Relaxed surfaces of NiLiVO4 (Imma)

Miller indices refer to the conventional cell with roughly a = 5.8 Å, b = 5.8 Å, c = 8.2 Å. A slab's termination, or an adsorbate's site, needn't be the most stable one. Unless it was free, the lattice is the bulk crystal's, which may come from another functional.

A (121) slab (20 Li, 20 Ni, 80 O and 20 V atoms), relaxed in r2SCAN:
140
Lattice="9.9339 0 0 3.2917 11.0449 0 0 0 28.0542" pbc="T T F"
O 3.653 4.91 7.245
O 5.279 10.398 7.252
Li 10.976 8.653 8.058
O 11.567 6.938 8.448
O 9.912 1.355 8.499
O 5.92 4.104 8.502
O 10.742 4.272 8.524
O 7.574 9.643 8.497
O 12.395 9.733 8.478
V 4.229 4.632 8.694
V 5.873 10.164 8.701
Ni 1.537 2.471 9.032
Ni 3.279 7.952 9.068
Ni 6.723 2.569 9.224
Li 7.509 5.011 9.194
V 9.082 0.185 9.319
V 10.723 5.725 9.315
Ni 8.302 8.092 9.255
Li 9.065 10.589 9.297
O 3.286 3.359 9.479
O 4.976 8.872 9.514
O 2.476 0.695 9.608
O 7.331 0.742 9.563
O 4.136 6.206 9.631
O 8.965 6.277 9.559
O 9.981 8.929 9.733
O 8.332 3.398 9.845
Li 3.989 1.74 10.418
Li 5.657 7.21 10.448
O 11.537 5.485 10.821
O 13.188 10.99 10.823
O 0.838 2.634 10.928
O 5.774 2.64 10.949
O 2.468 8.161 10.931
O 6.599 5.377 11
O 7.42 8.167 10.985
O 8.237 10.901 11.022
V 9.133 3.137 11.296
V 10.769 8.67 11.251
Li 2.462 3.71 11.4
Li 4.124 9.221 11.431
Ni 1.646 0.876 11.484
Ni 6.61 0.894 11.543
Ni 3.29 6.392 11.494
Ni 8.253 6.398 11.54
V 5.778 4.16 11.867
V 7.417 9.688 11.895
O 8.273 1.914 12.116
O 9.918 7.466 12.079
O 4.127 4.654 12.163
O 9.084 4.66 12.184
O 5.768 10.182 12.174
O 10.716 10.163 12.158
O 3.302 1.842 12.257
O 4.937 7.365 12.257
Li 9.124 0.118 12.731
Li 10.767 5.628 12.741
O 6.587 3.91 13.333
O 0.843 1.111 13.397
O 5.776 1.092 13.41
O 2.482 6.629 13.394
O 7.415 6.615 13.405
O 8.233 9.439 13.357
O 1.63 3.825 13.467
O 3.272 9.345 13.466
V 4.114 1.604 13.728
V 5.753 7.124 13.727
Li 7.445 2.102 14.015
Ni 3.292 4.862 14.027
Ni 8.259 4.862 14.027
Li 9.072 7.623 14.039
Ni 4.938 10.385 14.027
Ni 9.904 10.385 14.027
V 0.83 2.601 14.328
V 2.47 8.12 14.326
O 3.311 0.38 14.589
O 9.103 3.109 14.649
O 4.953 5.9 14.587
O 10.741 8.632 14.644
O 8.285 0.286 14.697
O 4.101 3.095 14.66
O 9.93 5.815 14.722
O 5.74 8.614 14.658
Li 5.751 4.097 15.313
Li 7.393 9.607 15.323
O 1.647 2.36 15.798
O 3.281 7.883 15.797
O 2.456 5.07 15.891
O 7.433 5.065 15.87
O 8.244 7.81 15.938
O 4.107 10.588 15.881
O 9.093 10.606 15.896
O 6.599 2.258 15.975
V 9.1 0.037 16.159
V 10.74 5.565 16.188
Ni 8.264 3.327 16.514
Ni 9.907 8.831 16.512
Li 2.46 0.503 16.623
Ni 3.293 3.332 16.56
Ni 4.937 8.848 16.571
Li 4.121 6.015 16.654
V 5.748 1.055 16.803
V 7.384 6.588 16.758
O 11.572 9.868 17.032
O 4.115 1.563 17.124
O 9.097 1.558 17.07
O 9.919 4.348 17.055
O 5.745 7.091 17.127
O 10.743 7.085 17.105
O 4.98 4.239 17.234
O 6.621 9.78 17.231
Li 0.926 2.514 17.606
Li 2.594 7.984 17.636
O 8.185 6.327 18.209
O 6.536 0.796 18.321
O 2.447 3.519 18.423
O 4.107 9.029 18.446
O 1.608 0.852 18.54
O 7.552 3.447 18.495
O 9.187 8.983 18.491
O 3.297 6.366 18.576
V 5.794 3.999 18.739
V 7.435 9.54 18.736
Ni 8.215 1.633 18.799
Ni 9.795 7.156 18.83
Li 10.744 10.181 18.758
Li 9.008 4.714 18.86
Ni 3.304 1.772 18.986
Ni 5.046 7.254 19.022
V 2.354 5.093 19.36
V 4.002 10.606 19.354
O 5.775 5.453 19.53
O 8.943 0.082 19.557
O 4.951 2.787 19.606
O 10.597 5.621 19.552
O 6.605 8.37 19.556
O 7.414 11.036 19.576
Li 5.541 1.071 19.996
O 2.93 4.814 20.809
O 4.596 10.372 20.802

A (001) slab (8 Li, 8 Ni, 32 O and 8 V atoms), relaxed in r2SCAN:
56
Lattice="5.7438 0 0 0 5.8431 0 0 0 30.7699" pbc="T T F"
O 0.019 3.076 7.222
O 0.019 5.688 7.222
Li 5.05 1.46 7.421
V 5.733 4.382 8.198
O 1.503 4.382 9.234
O 4.184 4.382 9.18
O 4.26 1.46 9.263
Ni 2.832 0.005 9.39
O 1.426 1.46 9.387
Ni 2.832 2.915 9.39
V 5.707 1.46 10.32
O 5.703 0.076 11.312
O 5.703 2.844 11.312
Li 1.381 4.382 11.291
Li 4.298 4.382 11.282
O 2.855 0.076 11.374
O 2.855 2.844 11.374
V 2.843 1.46 12.362
O 1.389 1.46 13.346
O 4.289 1.46 13.355
Ni 5.71 2.926 13.358
O 1.394 4.382 13.374
O 4.285 4.382 13.378
Ni 5.71 5.838 13.358
V 2.839 4.382 14.379
Li 1.404 1.46 15.382
Li 4.276 1.46 15.388
O 2.84 3.002 15.373
O 5.711 3.002 15.397
O 2.84 5.762 15.373
O 5.711 5.762 15.397
V 5.711 4.382 16.391
O 1.417 1.46 17.415
O 4.261 1.46 17.424
Ni 2.838 2.926 17.412
O 1.413 4.382 17.392
O 4.266 4.382 17.396
Ni 2.838 5.838 17.412
V 5.715 1.46 18.408
O 5.727 0.076 19.395
O 5.727 2.844 19.395
O 2.831 0.076 19.458
O 2.831 2.844 19.458
Li 1.427 4.382 19.488
Li 4.253 4.382 19.479
V 2.835 1.46 20.45
Ni 5.704 0.005 21.38
O 4.298 1.46 21.383
Ni 5.704 2.915 21.38
O 1.388 1.46 21.507
O 4.374 4.382 21.536
O 1.312 4.382 21.59
V 2.862 4.382 22.572
Li 2.179 1.46 23.349
O 2.891 3.076 23.548
O 2.891 5.688 23.548

A (100) slab (8 Li, 8 Ni, 32 O and 8 V atoms), relaxed in r2SCAN:
56
Lattice="5.8431 0 0 0 8.105 0 0 0 26.0649" pbc="T T F"
O 4.381 3.719 7.314
O 1.459 4.236 7.308
Li 1.461 2.418 7.442
Li 4.382 5.28 8.434
O 0.005 1.77 8.505
O 2.916 1.769 8.505
O 0.08 6.242 8.519
O 2.84 6.242 8.517
V 4.382 2.751 8.605
V 1.461 5.196 8.618
Ni 2.951 8.032 9.018
Ni 5.814 8.032 9.017
O 4.382 3.9 9.952
Li 1.461 2.084 10.148
O 1.461 4.142 10.069
O 1.461 0.051 10.226
O 4.383 0.133 10.27
Ni 2.935 4.138 11.476
Ni 5.83 4.138 11.476
O 2.984 2.097 11.591
O 5.78 2.097 11.591
O 0.109 6.155 11.623
O 2.812 6.155 11.623
V 4.382 1.139 11.7
V 1.46 7.138 11.705
O 4.382 4.096 12.914
O 1.461 4.166 12.941
Li 4.382 6.188 12.941
O 4.382 0.113 13.124
Li 1.461 2.136 13.124
O 1.461 0.044 13.151
O 3.032 2.102 14.441
O 5.734 2.102 14.442
V 4.383 3.085 14.36
V 1.461 5.191 14.365
O 0.063 6.15 14.474
O 2.859 6.149 14.474
Ni 0.013 0.085 14.589
Ni 2.908 0.085 14.589
O 4.383 4.103 15.839
O 1.46 4.185 15.795
Li 4.382 6.137 15.917
O 4.382 0.089 15.996
O 1.461 7.953 16.112
Ni 0.029 3.98 17.048
Ni 2.892 3.98 17.047
V 4.383 1.143 17.447
O 3.003 2.19 17.548
O 5.763 2.189 17.546
V 1.461 6.803 17.46
Li 1.461 1.228 17.631
O 2.927 5.822 17.56
O 5.838 5.822 17.56
Li 4.382 6.471 18.623
O 4.384 0.183 18.757
O 1.462 7.772 18.751

A (211) slab (20 Li, 20 Ni, 80 O and 20 V atoms), relaxed in r2SCAN:
140
Lattice="9.9916 0 0 -3.1574 11.084 0 0 0 28.0716" pbc="T T F"
O 1.149 1.919 7.333
O -0.396 7.432 7.325
O 8.324 2.368 8.324
Ni 7.019 3.609 8.256
O 7.516 5.333 8.367
O 3.517 2.534 8.516
O 6.732 7.904 8.519
O 1.953 8.081 8.51
O 5.85 10.862 8.56
V 1.836 2.021 8.759
Li -0.524 4.369 8.836
V 0.278 7.583 8.752
Li -2.524 9.737 8.953
Li 2.814 9.708 9.231
V 8.218 0.947 9.325
Ni 4.953 1.609 9.302
Li 4.25 4.169 9.342
V 6.651 6.522 9.324
Ni 3.437 7.2 9.277
O 6.491 0.476 9.5
O 4.939 6.013 9.498
O 1.784 0.447 9.557
O 0.241 5.993 9.564
O 0.923 3.309 9.698
O 5.899 3.256 9.748
O -0.669 8.833 9.686
O 4.315 8.776 9.889
Ni 0.055 10.514 10.43
Ni 1.666 4.998 10.463
O 9.059 1.243 10.889
O 7.492 6.759 10.894
O 4.096 1.2 11
O 3.303 3.945 11.033
O 8.295 3.945 10.99
O 2.535 6.746 10.976
O 1.706 9.491 10.999
O 6.751 9.487 10.974
V 6.714 3.493 11.335
V 5.152 9.021 11.339
Li 0.736 0.207 11.381
Li -0.806 5.781 11.408
Ni -0.008 2.964 11.5
Ni -1.584 8.499 11.496
Li 5.783 0.154 11.568
Li 4.201 5.786 11.596
V 3.278 2.479 11.917
V 1.714 8.032 11.888
O 1.673 2.009 12.147
O 0.112 7.55 12.135
O 6.67 2.015 12.156
O 0.841 4.71 12.223
O 5.862 4.731 12.216
O 5.109 7.532 12.187
O -0.727 10.256 12.221
O 4.282 10.295 12.22
Ni 8.3 0.95 12.764
Ni 6.724 6.495 12.779
O 4.099 2.717 13.44
O 9.12 2.712 13.375
O 8.31 5.413 13.44
O 2.52 8.274 13.422
O 7.552 8.251 13.38
O 6.733 10.955 13.44
O 3.283 5.426 13.471
O 1.712 10.971 13.474
V 1.667 4.969 13.76
V 0.095 10.509 13.754
Li 0.789 1.693 14.037
Li 5.785 1.693 14.037
Ni 4.988 4.465 14.047
Li -0.789 7.235 14.037
Li 4.207 7.235 14.037
Ni 3.425 10.006 14.026
V 8.318 3.962 14.319
V 6.746 9.502 14.313
O 7.472 0.67 14.633
O 1.68 3.516 14.633
O 6.701 3.499 14.598
O 5.13 9.045 14.602
O 0.103 9.058 14.632
O 2.45 0.675 14.698
O 0.861 6.219 14.692
O 5.893 6.197 14.651
Ni 3.27 2.437 15.31
Ni 1.689 7.976 15.294
O -2.42 9.76 15.85
O -0.094 1.377 15.926
O 4.901 1.371 15.917
O -0.852 4.215 15.852
O 4.131 4.176 15.853
O -1.691 6.921 15.938
O 3.303 6.939 15.885
O 2.551 9.739 15.857
V 8.292 0.908 16.156
V 6.699 6.439 16.185
Li 5.786 3.233 16.506
Li 4.211 8.685 16.478
Ni 1.587 0.423 16.573
Ni 0.005 5.972 16.578
Li 0.843 3.179 16.694
V 3.261 5.449 16.733
Li -0.773 8.69 16.668
V 1.698 10.978 16.738
O 5.109 10.526 17.04
O 7.474 2.187 17.073
O 1.661 4.983 17.098
O 6.706 4.98 17.074
O 5.877 7.725 17.097
O 0.118 10.525 17.083
O 2.511 2.143 17.184
O 0.92 7.712 17.179
Ni 8.357 3.956 17.643
Ni 6.747 9.473 17.61
O 4.098 5.695 18.184
O 5.671 0.131 18.325
O 0.656 0.078 18.375
O -0.91 5.637 18.386
O -0.205 2.94 18.515
O -1.82 8.477 18.509
O 5.079 2.911 18.573
O 3.473 8.458 18.575
V 3.353 2.44 18.748
V 1.761 7.949 18.749
Li 4.163 10.302 18.732
Ni 6.618 1.778 18.771
Li 5.599 4.763 18.842
Ni 4.976 7.271 18.796
Li 0.945 4.734 19.121
Li -1.056 10.101 19.239
V -0.257 1.366 19.314
V -1.857 6.888 19.321
O 2.563 3.609 19.512
O 8.053 0.853 19.557
O 6.46 6.389 19.563
O 1.68 6.567 19.553
O 3.247 1.019 19.749
O 0.897 9.139 19.706
Ni 1.395 10.862 19.817
O 0.43 1.469 20.739
O -1.182 7.039 20.747

A (120) slab (16 Li, 16 Ni, 64 O and 16 V atoms), relaxed in r2SCAN with the first 50 atoms held:
112
Lattice="8.105 0 0 0 12.8883 0 0 0 26.1358" pbc="T T F"
O 6.069 3.831 11.044
O 2.036 10.275 11.044
V 1.025 0.573 11.115
Ni 0 3.795 11.115
V 7.08 7.017 11.115
Ni 0 10.239 11.115
O 2.036 3.759 11.186
O 6.069 10.203 11.186
O 4.032 1.845 11.762
O 0.02 1.861 11.77
Li 6.079 1.853 11.766
Li 2.026 8.297 11.766
O 4.073 8.289 11.762
O 8.084 8.305 11.77
O 6.088 6.391 12.346
O 2.017 12.835 12.346
V 3.028 3.133 12.417
Ni 4.052 6.355 12.417
V 5.077 9.577 12.417
Ni 4.052 12.799 12.417
O 2.017 6.319 12.488
O 6.088 12.763 12.488
O 0.02 4.405 13.064
O 4.032 4.42 13.072
Li 6.079 4.413 13.068
O 8.084 10.849 13.064
Li 2.026 10.857 13.068
O 4.073 10.865 13.072
O 2.036 2.507 13.648
O 6.069 8.951 13.648
Ni 0 2.47 13.719
V 1.025 5.693 13.719
Ni 0 8.915 13.719
V 7.08 12.137 13.719
O 6.069 2.434 13.79
O 2.036 8.878 13.79
Li 2.026 0.528 14.37
O 4.073 0.521 14.366
O 8.084 0.536 14.374
O 0.02 6.98 14.374
O 4.032 6.965 14.366
Li 6.079 6.972 14.37
O 2.017 5.067 14.95
O 6.088 11.511 14.95
V 5.077 1.808 15.021
Ni 4.052 5.03 15.021
V 3.028 8.252 15.021
Ni 4.052 11.474 15.021
O 6.088 4.994 15.092
O 2.017 11.438 15.092
O 6.323 2.286 7.177
O 1.782 8.73 7.177
O 0.036 0.406 7.892
O 8.069 6.85 7.892
Li 1.882 0.413 8.085
Li 6.223 6.856 8.084
V 7.154 1.77 8.429
V 0.951 8.214 8.429
O 5.931 5.044 8.522
O 2.174 11.488 8.522
Ni 7.859 5.073 8.601
Ni 0.246 11.517 8.601
O 0.08 3.205 9.038
O 8.025 9.649 9.038
O 3.98 3.17 9.234
O 4.125 9.614 9.234
Li 2.031 3.025 9.444
Li 6.074 9.47 9.444
O 6.037 1.189 9.652
O 2.068 7.633 9.652
V 5.003 4.415 9.822
V 3.102 10.86 9.822
O 2.061 1.159 9.852
Ni 4.099 1.297 9.883
O 6.043 7.603 9.852
Ni 4.006 7.742 9.883
O 4.012 5.757 10.406
O 4.093 12.201 10.406
O 8.088 5.714 10.459
O 0.017 12.158 10.459
Li 1.993 5.813 10.659
Li 6.111 12.257 10.659
Li 2.055 2.935 15.637
O 4.067 3.11 15.65
Li 6.05 9.379 15.637
O 4.038 9.554 15.65
O 0.058 3.028 15.66
O 8.047 9.472 15.66
O 6.089 1.205 16.201
O 2.016 7.649 16.201
Ni 8.104 1.08 16.294
V 7.193 4.409 16.303
Ni 0.001 7.525 16.294
V 0.913 10.853 16.303
O 1.944 1.139 16.388
O 6.161 7.583 16.387
O 0.142 5.639 16.871
Li 2.1 5.864 16.928
O 7.964 12.083 16.871
Li 6.005 12.308 16.927
O 4.021 5.518 17.053
O 4.084 11.962 17.053
Ni 4.42 3.606 17.558
O 6.303 3.821 17.57
Ni 3.685 10.05 17.558
O 1.803 10.265 17.57
V 3.047 0.54 17.66
V 5.058 6.984 17.66
O 3.969 1.899 18.169
O 4.136 8.343 18.169
O 2.186 0.043 18.894
O 5.919 6.487 18.895

A (111) slab (12 Li, 12 Ni, 48 O and 12 V atoms, net moment 0.7 μB), relaxed in r2SCAN with the first 36 atoms held:
84
Lattice="8.1935 0 0 4.0265 9.0812 0 0 0 27.3478" pbc="T T F"
V 7.222 4.934 11.384
Li 2.119 3.578 11.846
O 8.207 3.612 11.8
O 6.123 8.135 11.792
Li 8.229 8.118 11.846
O 4.224 3.544 11.892
O 10.334 8.102 11.9
V 5.209 2.222 12.308
O 8.305 0.83 12.745
Ni 2.154 0.845 12.76
O 4.196 0.861 12.775
Ni 4.167 5.386 12.76
O 6.209 5.365 12.756
O 10.318 5.407 12.764
V 11.319 8.55 13.212
O 6.194 2.67 13.62
O 4.11 7.228 13.628
O 2.211 2.637 13.728
Li 8.299 2.654 13.674
Li 6.215 7.194 13.674
O 8.321 7.16 13.72
V 9.306 5.839 14.136
O 4.208 4.447 14.573
Ni 6.251 4.462 14.588
O 8.293 4.478 14.603
O 6.221 9.024 14.592
Ni 8.264 9.003 14.588
O 10.306 8.982 14.584
V 3.195 3.086 15.04
O 10.29 6.287 15.447
Li 6.286 1.73 15.502
O 8.391 1.696 15.547
O 4.18 1.764 15.456
Li 4.202 6.271 15.502
O 6.308 6.254 15.556
V 1.182 0.374 15.964
O 1.854 3.843 7.29
O 2.448 0.943 8.17
O 8.188 5.609 8.168
Li 0.64 1.058 8.381
Li 6.33 5.578 8.406
V 9.197 4.229 8.577
O 8.162 2.743 9.003
O 4.374 2.633 9.077
Ni 8.021 7.212 9.199
O 6.054 7.262 9.159
Ni 6.245 2.781 9.288
V 3.335 1.304 9.484
O 8.384 8.972 9.838
O 2.111 4.668 9.876
O 4.081 9.054 9.931
O 6.213 4.568 10.028
Li 4.048 4.333 10.07
Li 6.258 0.036 10.329
V 5.085 7.73 10.483
O 2.197 1.716 10.807
Ni 8.333 1.783 10.902
O 8.26 6.292 10.934
O 4.074 6.353 10.894
O 6.289 1.793 10.963
Ni 10.258 6.268 11.027
O 2.155 3.502 16.376
O 6.234 3.594 16.427
O 4.173 8.091 16.427
O 8.386 8.086 16.393
Ni 10.367 8.142 16.361
Ni 8.235 3.516 16.571
V 7.384 6.672 16.855
Li 10.379 5.275 17.133
O 2.215 0.749 17.221
O 8.407 5.386 17.289
O 6.264 0.701 17.36
Li 4.349 0.91 17.462
O 4.104 5.512 17.518
V 5.103 4.036 17.832
Ni 2.164 2.456 18.085
O 4.022 2.725 18.242
O 6.449 7.116 18.169
Ni 4.59 7.263 18.207
O 8.477 2.441 18.267
V 7.343 1.082 18.739
O 6.015 4.338 19.08
O 3.98 8.679 19.182
O 6.433 1.519 19.957
